Relaxed point defects in AgTaP4O13 (P212121)

Each is one defect in a periodic cell, named by the atoms that it adds and removes. Nearby atoms may have rearranged, and its site needn't be the most stable one. Unless it was free, the lattice is the bulk crystal's, which may come from another functional.

One interstitial Cu atom (Ag8CuO104P32Ta8, charge -1), loosely relaxed in r2SCAN:
153
Lattice="7.0985 -8.304 0 -7.0985 -8.304 0 0 0 -17.4578" pbc="T T T"
O 3.74 -6.466 -17.322
Ag -1.176 -1.96 -17.343
O -3.682 -6.676 -17.213
Ag -1.416 -10.717 -17.126
O -3.195 -9.092 -16.479
O 4.186 -8.844 -16.463
P -0.562 -6.077 -16.189
P -0.396 -14.028 -16.126
O 2.721 -11.714 -16.081
P -3.062 -7.675 -16.145
P 4.215 -7.416 -16.138
O -1.498 -7.335 -16.134
O 2.777 -3.501 -16.118
O 0.723 -1.026 -16.01
O -0.994 -12.717 -15.881
O 0.553 -9.499 -15.922
O 5.707 -6.939 -15.883
O -1.407 -4.884 -15.948
O 0.83 -14.414 -15.32
O 0.617 -6.304 -15.29
Cu -1.132 -3.286 -15.119
O 3.414 -6.97 -14.935
O -3.645 -7.19 -14.835
P 2.824 -3.379 -14.664
P 2.756 -11.656 -14.62
P 0.672 -9.619 -14.462
P 0.752 -1.232 -14.549
O 1.753 -2.348 -14.054
O -2.975 -11.143 -14.038
O 1.491 -10.898 -13.989
O 3.963 -10.928 -14.001
O -0.611 -1.795 -14.017
O 2.717 -13.019 -13.905
O 2.48 -4.669 -13.894
O 1.36 -8.424 -13.765
O -0.655 -9.827 -13.72
O -5.988 -8.313 -13.709
Ta -5.17 -6.49 -13.686
Ta 1.898 -6.525 -13.696
O 0.56 -14.07 -12.543
Ta -1.948 -10.591 -12.483
O 0.491 -5.858 -12.536
Ta -1.902 -2.269 -12.466
O 4.63 -8.705 -12.409
O -1.312 -4.169 -12.398
O -1.128 -12.349 -12.338
O -2.739 -8.821 -12.249
O -1.757 -6.594 -12.181
O 5.352 -6.399 -12.206
O -4.167 -6.867 -12.079
O 2.984 -6.897 -12.133
P -0.658 -13.668 -11.705
P -0.753 -5.449 -11.736
P 4.319 -7.441 -11.582
P -2.885 -7.49 -11.489
O -3.447 -11.237 -11.311
O 3.741 -10.981 -11.155
O -0.448 -1.877 -11.151
O -0.763 -10.133 -10.917
O -0.454 -13.662 -10.251
O 1.418 -11.073 -10.28
O 1.118 -8.54 -10.263
O -0.545 -5.35 -10.285
O -5.786 -8.6 -10.183
P 0.451 -9.825 -10.067
O 4.41 -7.597 -10.13
O 1.503 -2.845 -10.059
P 0.576 -1.555 -10.088
P -4.096 -11.636 -10.003
P 2.92 -11.509 -9.995
O -2.785 -7.55 -10.034
O 3.022 -12.943 -9.735
O 3.054 -4.749 -9.64
Ag 1.55 -14.768 -9.052
Ag 1.421 -6.491 -9.091
O -3.413 -10.671 -8.936
O 3.312 -10.576 -8.762
O -0.213 -1.74 -8.717
O -0.031 -10.086 -8.569
Ag 4.992 -5.971 -8.379
Ag -1.994 -5.874 -8.355
O -0.488 -15.978 -7.756
O -0.505 -7.732 -7.648
P -0.619 -0.805 -7.499
O 0.875 -13.09 -7.351
P -2.981 -10.919 -7.421
P 4.042 -10.804 -7.366
P -0.558 -9.168 -7.385
O 0.609 -4.915 -7.398
O 4.963 -9.506 -7.268
O -2.306 -3.748 -7.265
O -2.296 -12.191 -7.207
O -2.059 -9.648 -7.179
O 2.929 -7.132 -7.194
O -3.916 -6.914 -7.142
O -4.232 -10.638 -6.615
O 2.953 -10.541 -6.347
O 0.163 -1.345 -6.316
O 0.21 -9.662 -6.173
P 0.733 -13.246 -5.905
P 0.573 -4.985 -5.939
P -4.236 -7.004 -5.712
P 2.748 -7.012 -5.741
O -0.63 -13.749 -5.383
O 1.701 -14.335 -5.254
O 1.609 -6.009 -5.297
O -0.74 -5.474 -5.297
O -4.71 -8.38 -5.22
O 0.914 -3.676 -5.201
O 1.034 -11.99 -5.061
Ta -5.454 -10.18 -5.089
O 2.359 -8.304 -4.994
O 3.966 -6.43 -4.999
Ta 1.661 -10.147 -4.883
O -3.11 -6.602 -4.747
O 6.066 -7.762 -3.875
Ta -1.685 -14.208 -3.833
O -4.152 -10.828 -3.794
Ta -1.671 -5.923 -3.656
O -2.218 -12.334 -3.627
O 0.543 -1.347 -3.566
O 2.93 -10.734 -3.542
O 5.234 -10.011 -3.482
O -0.895 -7.71 -3.508
O -2.378 -4.103 -3.499
O -1.967 -9.879 -3.439
O 0.476 -9.725 -3.41
P -2.876 -11.098 -2.99
P 6.372 -8.994 -3.012
P 4.254 -11.089 -2.861
P -0.76 -9.059 -2.784
O -0.131 -13.872 -2.591
O -0.084 -5.351 -2.543
O 4.221 -6.319 -2.263
O -2.74 -6.337 -1.994
O -4.618 -8.051 -1.7
O 6.373 -8.738 -1.568
O 2.106 -13.832 -1.486
O -3.059 -11.193 -1.534
O 2.432 -7.976 -1.476
P 0.591 -13.367 -1.356
O 4.202 -11.076 -1.39
O 2.106 -5.444 -1.371
O -0.796 -9.018 -1.323
P -4.022 -6.776 -1.313
P 3.105 -6.688 -1.308
P 0.587 -5.036 -1.227
O 0.525 -11.93 -1.081
O 0.466 -3.661 -0.735
Ag -4.995 -10.149 -0.458
Ag 2.071 -10.095 -0.327
O 0.019 -14.282 -0.184
O -0.009 -6.115 -0.211

One interstitial Cu atom (Ag8CuO104P32Ta8, atomic moments summing to 0.8 μB), loosely relaxed in r2SCAN:
153
Lattice="7.0985 -8.304 0 -7.0985 -8.304 0 0 0 -17.4578" pbc="T T T"
O 3.716 -6.456 -17.33
Ag -1.178 -1.954 -17.31
O -3.678 -6.679 -17.223
Ag -1.42 -10.716 -17.124
O -3.184 -9.087 -16.453
O 4.154 -8.834 -16.467
P 4.195 -7.406 -16.151
P -0.56 -6.062 -16.198
P -0.411 -14.025 -16.126
O 2.677 -11.742 -16.093
P -3.058 -7.665 -16.144
O -1.497 -7.316 -16.12
O 2.804 -3.505 -16.111
O -1.398 -4.862 -15.976
O 0.769 -0.989 -16.032
O -1.005 -12.714 -15.876
O 0.524 -9.499 -15.918
O 5.681 -6.931 -15.885
O 0.81 -14.427 -15.321
O 0.621 -6.282 -15.293
Cu -1.125 -3.262 -15.132
O 3.384 -6.951 -14.949
O -3.659 -7.164 -14.842
P 2.823 -3.366 -14.659
P 2.755 -11.653 -14.633
P 0.752 -1.217 -14.574
P 0.669 -9.615 -14.46
O 3.983 -10.96 -14.052
O 1.762 -2.328 -14.067
O -0.608 -1.764 -14.06
O -2.981 -11.139 -14.006
O 1.511 -10.868 -13.984
O 2.664 -13.019 -13.902
O 2.467 -4.658 -13.887
O 1.334 -8.395 -13.777
O -0.646 -9.842 -13.696
O -5.982 -8.292 -13.726
Ta -5.179 -6.481 -13.692
Ta 1.89 -6.516 -13.699
O 0.543 -14.103 -12.557
O 0.486 -5.885 -12.563
Ta -1.941 -10.586 -12.465
Ta -1.892 -2.259 -12.466
O -1.12 -12.347 -12.355
O 4.612 -8.695 -12.437
O -1.274 -4.162 -12.407
O -2.729 -8.82 -12.261
O 2.976 -6.881 -12.169
O -1.762 -6.583 -12.188
O 5.333 -6.387 -12.213
O -4.166 -6.867 -12.102
P -0.67 -13.671 -11.713
P -0.75 -5.444 -11.743
P 4.309 -7.446 -11.6
P -2.884 -7.484 -11.5
O -3.42 -11.224 -11.287
O 3.713 -11.001 -11.165
O -0.392 -1.845 -11.161
O -0.761 -10.145 -10.914
O -0.455 -13.66 -10.264
O 1.409 -11.079 -10.252
O 1.109 -8.541 -10.27
O -0.51 -5.368 -10.297
P 0.455 -9.83 -10.058
O -5.74 -8.598 -10.135
O 4.377 -7.589 -10.149
P 0.603 -1.544 -10.082
P -4.082 -11.635 -9.982
P 2.922 -11.517 -9.998
O -2.791 -7.545 -10.046
O 1.524 -2.846 -10.039
O 3.01 -12.95 -9.714
O 3.079 -4.753 -9.64
Ag 1.556 -14.769 -9.056
Ag 1.437 -6.496 -9.094
O -3.394 -10.678 -8.911
O 3.32 -10.587 -8.752
O -0.204 -1.737 -8.712
O -0.051 -10.074 -8.565
Ag 5.006 -5.969 -8.39
Ag -1.998 -5.865 -8.38
O -0.496 -15.978 -7.727
O -0.506 -7.722 -7.621
P -0.618 -0.811 -7.501
P -2.969 -10.92 -7.398
P 4.044 -10.82 -7.363
P -0.559 -9.16 -7.374
O 0.612 -4.92 -7.386
O 0.862 -13.096 -7.343
O 4.972 -9.525 -7.256
O -2.299 -12.196 -7.163
O 2.936 -7.137 -7.186
O -2.311 -3.765 -7.242
O -2.055 -9.646 -7.148
O -3.908 -6.925 -7.136
O -4.229 -10.63 -6.594
O 2.957 -10.545 -6.336
O 0.183 -1.351 -6.318
O 0.227 -9.665 -6.171
P 0.731 -13.247 -5.898
P 0.582 -4.99 -5.929
P -4.24 -7.006 -5.711
P 2.752 -7.021 -5.736
O -0.626 -13.756 -5.362
O 1.702 -14.336 -5.251
O 1.619 -6.013 -5.286
O -0.727 -5.478 -5.269
O -4.707 -8.379 -5.201
O 0.922 -3.677 -5.19
O 1.034 -11.989 -5.051
Ta -5.455 -10.18 -5.091
O 2.366 -8.312 -4.983
O 3.972 -6.437 -4.989
Ta 1.667 -10.15 -4.891
O -3.111 -6.592 -4.742
O 6.06 -7.77 -3.864
Ta -1.688 -14.219 -3.831
O -4.148 -10.82 -3.802
Ta -1.68 -5.928 -3.656
O -2.239 -12.353 -3.632
O 0.54 -1.351 -3.581
O 2.936 -10.726 -3.546
O 5.242 -10.023 -3.48
O -0.916 -7.716 -3.515
O -2.387 -4.111 -3.497
O -1.954 -9.902 -3.442
O 0.484 -9.719 -3.423
P -2.877 -11.106 -2.989
P 6.371 -9.005 -3.004
P 4.254 -11.092 -2.855
P -0.758 -9.067 -2.789
O -0.154 -13.88 -2.588
O -0.107 -5.366 -2.543
O 4.226 -6.323 -2.263
O -2.753 -6.33 -2.009
O -4.608 -8.068 -1.707
O 6.39 -8.752 -1.562
O 2.09 -13.848 -1.492
O -3.067 -11.204 -1.535
O 2.437 -7.987 -1.492
P 0.581 -13.372 -1.355
O 4.203 -11.084 -1.386
O 2.098 -5.454 -1.406
O -0.79 -9.021 -1.329
P -4.03 -6.786 -1.317
P 3.096 -6.695 -1.32
P 0.586 -5.038 -1.235
O 0.518 -11.934 -1.098
O 0.47 -3.658 -0.761
Ag -4.985 -10.157 -0.443
Ag 2.07 -10.102 -0.314
O 0.003 -14.28 -0.184
O 0.001 -6.119 -0.214

One interstitial Zn atom (Ag8O104P32Ta8Zn, charge +2), loosely relaxed in r2SCAN:
153
Lattice="7.0985 -8.304 0 -7.0985 -8.304 0 0 0 -17.4578" pbc="T T T"
O -3.322 -6.542 -17.435
O 0.217 -6.196 -17.449
O 3.507 -6.562 -17.304
Ag -0.655 -2.467 -17.168
Ag -2.098 -10.866 -17.042
O -2.96 -8.859 -16.407
O 4.214 -8.793 -16.276
O 2.878 -11.309 -16.167
P -2.925 -7.42 -16.168
P -0.483 -13.916 -16.146
P 4.119 -7.334 -16.052
P -0.432 -5.752 -16.064
O -1.076 -4.434 -16.108
O 2.697 -3.316 -16.057
O -1.056 -12.579 -15.99
O 5.573 -6.776 -15.893
O 0.839 -8.948 -15.769
O -1.465 -6.926 -15.823
O 0.535 -0.965 -15.8
O 0.69 -14.265 -15.271
O -3.795 -6.918 -15.035
O 0.645 -5.982 -15.03
O 3.324 -6.883 -14.865
P 2.925 -11.385 -14.679
P -4.255 -11.475 -14.601
P 0.815 -9.303 -14.334
P 0.742 -1.076 -14.348
O 2.659 -12.776 -14.119
O -2.896 -10.95 -14.112
O 4.221 -10.876 -14.059
O 1.8 -10.501 -13.996
O -5.254 -10.443 -13.939
O -0.508 -9.831 -13.784
O 2.597 -4.469 -13.812
O -5.889 -8.081 -13.667
Ta -5.149 -6.272 -13.738
Ta 1.933 -6.27 -13.511
O -0.457 -1.584 -13.539
O 1.266 -8.133 -13.45
O 0.683 -13.836 -12.501
Ta -1.874 -10.472 -12.524
O -1.214 -12.309 -12.403
Ta 5.207 -10.504 -12.396
O -2.615 -8.667 -12.435
O 4.562 -8.667 -12.286
O -3.964 -6.63 -12.277
O 0.659 -5.581 -12.271
O -1.283 -4.072 -12.327
O -1.519 -14.763 -12.188
O 3.156 -6.669 -12.103
O -1.534 -6.524 -12.126
P -0.613 -13.551 -11.711
P -2.782 -7.375 -11.608
P -0.699 -5.292 -11.585
P 4.426 -7.339 -11.514
O -3.375 -10.984 -11.333
O 3.623 -11.005 -11.322
O -0.671 -10.026 -11.026
O -0.77 -1.901 -10.806
O -0.459 -13.451 -10.257
O -6.074 -8.471 -10.275
O 1.48 -2.681 -10.255
O 1.408 -11.007 -10.213
O -2.847 -7.536 -10.159
P -4.123 -11.492 -10.101
P 2.897 -11.525 -10.081
O 1.148 -8.463 -10.148
O 4.491 -7.437 -10.061
O -0.616 -5.192 -10.126
P 0.463 -9.745 -10.043
P 0.466 -1.488 -10.005
O 2.945 -12.966 -9.855
O 3.016 -4.625 -9.85
Ag 1.413 -14.73 -9.127
Ag 1.444 -6.353 -9.066
O -3.523 -10.599 -8.932
O 3.509 -10.648 -8.908
O -0.203 -10.045 -8.631
O 0.035 -1.754 -8.499
Ag -2.147 -6.027 -8.367
Ag -1.944 -14.186 -8.344
O -0.574 -7.732 -7.551
O 6.558 -7.749 -7.526
O 0.661 -13.154 -7.361
P 4.058 -10.956 -7.448
P -3.111 -10.888 -7.424
P -0.663 -9.179 -7.381
O -4.218 -7.227 -7.335
O 3.022 -7.055 -7.31
O 0.673 -4.893 -7.289
O -2.36 -3.93 -7.282
P -0.609 -0.89 -7.33
O -2.481 -12.182 -7.181
O 4.984 -9.685 -7.232
O -2.158 -9.645 -7.147
O -4.366 -10.556 -6.625
O 2.851 -10.702 -6.548
O 0.138 -9.777 -6.225
O 0.079 -1.445 -6.085
P 0.684 -13.324 -5.912
P -4.316 -7.109 -5.877
P 2.822 -7.095 -5.861
P 0.705 -5.023 -5.838
O 1.847 -14.252 -5.354
O -0.566 -13.996 -5.289
O 2.309 -8.416 -5.261
O 1.822 -6.016 -5.281
O -2.995 -6.709 -5.187
O 0.919 -12.046 -5.072
Ta 1.65 -10.235 -5.053
O -4.82 -8.355 -5.119
O -0.56 -5.591 -5.148
Ta -5.436 -10.214 -4.997
O 4.086 -6.79 -5.025
O 1.015 -3.739 -5.043
O -3.952 -10.798 -3.898
Ta -1.662 -14.523 -3.816
O 3.046 -10.79 -3.791
O -1.114 -8.049 -3.797
Ta -1.767 -6.212 -3.807
O -2.413 -12.727 -3.652
O 6.083 -8.06 -3.651
O -1.6 -10.445 -3.462
O 0.678 -9.68 -3.456
O -2.525 -4.408 -3.534
O -1.664 -2.121 -3.479
O 0.68 -1.5 -3.338
P -2.81 -11.371 -3.053
P 4.232 -11.326 -3.007
P -0.699 -9.255 -2.93
P -0.691 -1.024 -2.846
O -0.143 -14.052 -2.595
O -3.09 -6.773 -2.41
O -0.421 -5.832 -2.366
O 4.282 -6.671 -2.199
O 1.918 -6.233 -1.744
O -3.099 -11.41 -1.611
O 2.084 -13.876 -1.463
O 4.05 -11.303 -1.526
O -0.81 -9.024 -1.483
P 0.566 -13.447 -1.408
O 6.223 -9.213 -1.388
O 0.474 -11.989 -1.3
O 2.82 -8.541 -1.279
O -4.93 -8.102 -1.254
P 3.152 -7.095 -1.309
P -4.123 -6.887 -1.317
P 0.605 -5.433 -1.328
O 0.846 -3.999 -1.164
Ag -5.017 -10.242 -0.451
O -0.023 -14.246 -0.17
Zn 3.521 -10.077 -0.138
Ag 0.593 -10.244 -0.012

One interstitial Zn atom (Ag8O104P32Ta8Zn), loosely relaxed in r2SCAN:
153
Lattice="7.0985 -8.304 0 -7.0985 -8.304 0 0 0 -17.4578" pbc="T T T"
O 0.912 -13.495 -17.398
O -3.48 -6.386 -17.368
O 3.181 -6.918 -17.281
Ag -1.65 -10.684 -17.055
Ag -2.027 -3.057 -17.067
Zn 5.915 -8.508 -16.855
O -1.032 -14.877 -16.798
O -3.154 -8.775 -16.51
O 2.758 -9.257 -16.304
P 3.712 -8.117 -16.258
P -0.197 -13.769 -16.249
O -4.185 -11.616 -16.203
P -3.011 -7.357 -16.186
P -0.412 -5.826 -16.126
O 3.076 -12.071 -15.994
O -1.495 -6.96 -15.966
O 0.261 -1.118 -15.851
O -0.829 -12.503 -15.838
O 0.053 -9.475 -15.83
O -0.871 -4.497 -15.701
O 0.832 -6.369 -15.461
O 0.74 -14.329 -15.136
O 3.501 -7.274 -14.931
O -3.728 -6.868 -14.945
P 2.829 -3.37 -14.743
P 2.871 -11.729 -14.585
P 0.59 -9.663 -14.48
P 0.636 -1.293 -14.409
O 1.595 -10.86 -14.282
O 1.561 -2.543 -14.187
O 2.631 -4.762 -14.126
O -3.09 -11.042 -13.969
O 4.04 -10.952 -13.929
Ta 2.009 -6.617 -13.853
O -5.765 -8.378 -13.811
O 1.263 -8.44 -13.822
O 2.624 -12.94 -13.655
Ta -5.197 -6.452 -13.657
O -0.51 -10.108 -13.483
O -0.575 -1.62 -13.53
O 0.568 -5.864 -12.751
O 0.529 -14.202 -12.411
Ta -1.967 -10.71 -12.417
O -1.205 -4.19 -12.412
Ta -1.942 -2.387 -12.362
O -1.356 -12.589 -12.332
O -2.581 -8.872 -12.238
O 3.006 -6.901 -12.216
O -1.668 -6.612 -12.249
O 4.408 -8.915 -12.065
O -4.078 -6.935 -12.141
O 5.424 -6.725 -12.021
P -0.607 -5.506 -11.836
P -0.739 -13.817 -11.627
P -2.78 -7.512 -11.54
P 4.181 -7.527 -11.429
O 3.66 -11.37 -11.256
O -3.508 -11.192 -11.242
O -0.818 -10.424 -10.796
O -0.77 -2.081 -10.768
O 1.006 -8.653 -10.399
O -0.322 -5.461 -10.395
O -0.527 -13.664 -10.18
O 1.435 -11.16 -10.182
O -6.05 -8.67 -10.236
P 0.415 -9.943 -10.054
O -2.688 -7.532 -10.081
P 2.91 -11.676 -9.969
O 4.071 -7.495 -9.973
O 1.428 -2.893 -10.047
P -4.148 -11.617 -9.933
P 0.439 -1.661 -9.942
O 3.089 -4.718 -9.564
O 2.926 -13.065 -9.518
Ag 1.602 -6.591 -9.087
Ag 1.394 -14.875 -9.012
O 3.567 -10.654 -8.935
O -3.534 -10.603 -8.87
O -0.007 -10.077 -8.522
Ag -1.979 -5.868 -8.458
O -0.046 -1.829 -8.432
Ag -1.96 -14.08 -8.247
O -0.438 -7.65 -7.783
O 6.563 -7.73 -7.67
P 4.041 -10.883 -7.429
P -3.064 -10.719 -7.354
P -0.566 -9.065 -7.435
O 0.843 -4.839 -7.356
O -2.09 -9.464 -7.255
P -0.63 -0.843 -7.334
O 0.501 -13.25 -7.249
O 4.953 -9.602 -7.193
O -4.104 -7.079 -7.197
O -2.362 -3.843 -7.201
O 3.254 -6.838 -7.1
O -2.432 -11.983 -6.991
O 2.787 -10.592 -6.624
O -4.299 -10.29 -6.565
O 0.15 -9.514 -6.172
O 0.068 -1.279 -6.049
P 0.765 -4.91 -5.902
P 0.656 -13.249 -5.795
P -4.254 -6.956 -5.744
P 2.938 -6.916 -5.669
O 1.932 -14.057 -5.273
O -0.574 -5.407 -5.307
O 2.439 -8.296 -5.196
O 1.789 -5.921 -5.214
O 0.902 -11.881 -5.127
O 1.049 -3.592 -5.14
O -0.484 -13.905 -4.988
Ta -5.431 -10.063 -4.953
Ta 1.679 -10.09 -5.042
O -4.841 -8.191 -5.015
O -2.955 -6.62 -4.985
O 4.081 -6.524 -4.711
O 3.106 -10.694 -3.881
O -4 -10.743 -3.846
Ta -1.598 -5.972 -3.778
O -0.799 -7.732 -3.693
Ta -1.633 -14.274 -3.471
O -2.186 -12.392 -3.451
O -1.763 -9.956 -3.519
O 0.654 -9.647 -3.494
O -2.432 -4.221 -3.494
O 6.062 -7.854 -3.392
O 5.419 -10.204 -3.321
O 0.659 -1.357 -3.309
P -2.768 -11.051 -2.973
P 4.217 -11.163 -2.942
P -0.618 -9.036 -2.894
P -0.661 -0.861 -2.708
O -0.108 -5.372 -2.591
O -0.137 -13.953 -2.197
O -2.687 -6.604 -2.222
O 2.225 -7.846 -1.998
O 4.234 -6.279 -1.969
O 2.345 -13.711 -1.842
O 0.813 -11.699 -1.742
O 3.894 -11.1 -1.511
O -3.025 -10.974 -1.529
O -4.769 -7.928 -1.5
P 0.912 -13.127 -1.446
O -0.685 -8.945 -1.435
P -3.959 -6.715 -1.4
P 2.906 -6.729 -1.343
O 2.056 -5.364 -1.346
P 0.539 -4.94 -1.286
O -0.689 -0.81 -1.228
O 0.398 -3.525 -0.927
Ag 1.411 -9.901 -0.494
Ag -5.04 -10.068 -0.404
O -0.124 -5.929 -0.231

One interstitial Zn atom (Ag8O104P32Ta8Zn, charge +1, atomic moments summing to 0.7 μB), loosely relaxed in r2SCAN:
153
Lattice="7.0985 -8.304 0 -7.0985 -8.304 0 0 0 -17.4578" pbc="T T T"
O 3.713 -6.326 -17.266
O -3.578 -6.582 -17.197
Ag -2.531 -3.511 -17.199
Zn -0.984 -1.538 -17.19
Ag -1.46 -10.682 -17.102
O 4.5 -8.658 -16.591
O -3.141 -8.98 -16.39
O 2.896 -3.473 -16.153
P -2.968 -7.559 -16.092
P 4.283 -7.276 -16.133
O -1.421 -7.22 -16.078
P -0.506 -5.921 -16.08
P -0.297 -13.872 -16.027
O 2.568 -11.862 -15.987
O 0.628 -9.485 -15.866
O 0.502 -1.047 -15.95
O -0.711 -12.494 -15.784
O 5.647 -6.611 -15.71
O -1.241 -4.734 -15.647
O 0.743 -6.295 -15.317
O 0.882 -14.424 -15.25
O 3.374 -7.115 -14.935
O -3.571 -7.04 -14.8
P 2.829 -3.382 -14.695
P 2.737 -11.699 -14.533
P 0.682 -1.276 -14.489
P 0.688 -9.614 -14.405
O 1.592 -2.513 -14.167
O 4.027 -10.989 -14.072
O -3.071 -11.023 -13.993
O 2.602 -4.714 -13.961
O 1.587 -10.82 -13.882
O -5.779 -8.38 -13.782
O 2.669 -13.004 -13.729
O -0.644 -9.942 -13.721
O 1.254 -8.377 -13.672
Ta 1.91 -6.526 -13.695
O -0.607 -1.631 -13.75
Ta -5.117 -6.523 -13.625
O 0.526 -5.798 -12.584
O 0.55 -14.184 -12.526
Ta -1.936 -10.65 -12.463
Ta -1.958 -2.312 -12.51
O -1.231 -12.487 -12.443
O -1.281 -4.15 -12.447
O 4.452 -8.81 -12.307
O -2.6 -8.838 -12.216
O -1.706 -6.573 -12.179
O 5.394 -6.583 -12.182
O 2.992 -6.859 -12.144
O -4.102 -6.928 -12.049
P -0.718 -5.411 -11.759
P -0.702 -13.751 -11.731
P -2.787 -7.507 -11.464
P 4.263 -7.492 -11.525
O 3.629 -11.187 -11.362
O -3.422 -11.218 -11.279
O -0.67 -10.321 -10.962
O -0.746 -1.953 -10.974
O -0.499 -13.637 -10.284
O -6.026 -8.587 -10.305
O 1.114 -8.605 -10.317
O -0.495 -5.294 -10.314
O 1.416 -2.816 -10.252
P 2.981 -11.616 -10.052
O 1.479 -11.129 -10.109
P 0.482 -9.895 -10.063
O 4.317 -7.583 -10.071
P 0.434 -1.578 -10.086
P -4.194 -11.611 -10.027
O -2.684 -7.564 -10.011
O -4.048 -4.734 -9.721
O 2.953 -4.72 -9.662
Ag 1.505 -14.842 -9.057
Ag 1.391 -6.49 -9.102
O 3.699 -10.663 -9.002
O -3.632 -10.617 -8.922
O -0.112 -10.064 -8.595
O -0.111 -1.805 -8.605
Ag -2.026 -14.179 -8.398
Ag -1.991 -5.793 -8.35
O 6.583 -7.711 -7.761
O -0.507 -7.665 -7.739
P -0.656 -9.092 -7.467
O 0.788 -13.223 -7.352
P -3.067 -10.819 -7.45
P 4.004 -10.81 -7.448
P -0.611 -0.831 -7.447
O -2.174 -9.51 -7.307
O 3.037 -6.908 -7.295
O 0.587 -4.784 -7.346
O -2.335 -12.063 -7.231
O 4.976 -9.572 -7.221
O -3.913 -6.956 -7.176
O -2.518 -3.786 -7.056
O 2.695 -10.388 -6.79
O -4.274 -10.535 -6.567
O 0.037 -9.591 -6.202
O 0.149 -1.302 -6.216
P 0.786 -13.257 -5.894
P 0.643 -4.882 -5.891
P 2.821 -6.897 -5.845
P -4.168 -6.969 -5.733
O 1.823 -5.789 -5.325
O 1.953 -14.129 -5.237
O -0.466 -13.895 -5.237
O 0.998 -11.906 -5.18
O -4.78 -8.27 -5.177
O 2.262 -8.199 -5.242
O -0.587 -5.515 -5.204
Ta 1.63 -10.052 -5.141
O 0.9 -3.578 -5.106
Ta -5.432 -10.097 -5.025
O 4.071 -6.534 -5.013
O -2.949 -6.716 -4.824
O 3.202 -10.57 -4.122
Ta -1.662 -14.287 -3.786
O -4.026 -10.742 -3.835
O -2.183 -12.395 -3.715
Ta -1.619 -5.978 -3.653
O 5.931 -7.894 -3.643
O -2.484 -4.217 -3.606
O -1.771 -9.96 -3.471
O 0.668 -9.691 -3.486
O 0.629 -1.288 -3.453
O -0.801 -7.729 -3.44
O -1.658 -1.975 -3.203
P 4.144 -11.164 -3.072
P -2.759 -11.126 -3.046
P -0.591 -9.117 -2.805
P 6.416 -9.101 -2.836
O -0.146 -13.99 -2.512
O -0.151 -5.263 -2.486
O 4.196 -6.226 -2.225
O -2.76 -6.374 -2.041
O 3.565 -11.183 -1.719
O -2.94 -11.25 -1.592
O -4.596 -8.082 -1.559
O 2.101 -13.863 -1.451
O 6.49 -8.834 -1.382
O 2.423 -7.876 -1.408
O 2.079 -5.348 -1.355
P 0.59 -13.391 -1.325
O -0.596 -9.137 -1.341
P -4.002 -6.782 -1.27
P 3.077 -6.58 -1.26
O 0.501 -11.944 -1.156
P 0.574 -4.89 -1.203
O 0.528 -3.476 -0.821
Ag -4.812 -10.176 -0.435
Ag 1.78 -9.985 -0.434
O 0.03 -14.224 -0.086
O -0.046 -5.897 -0.143
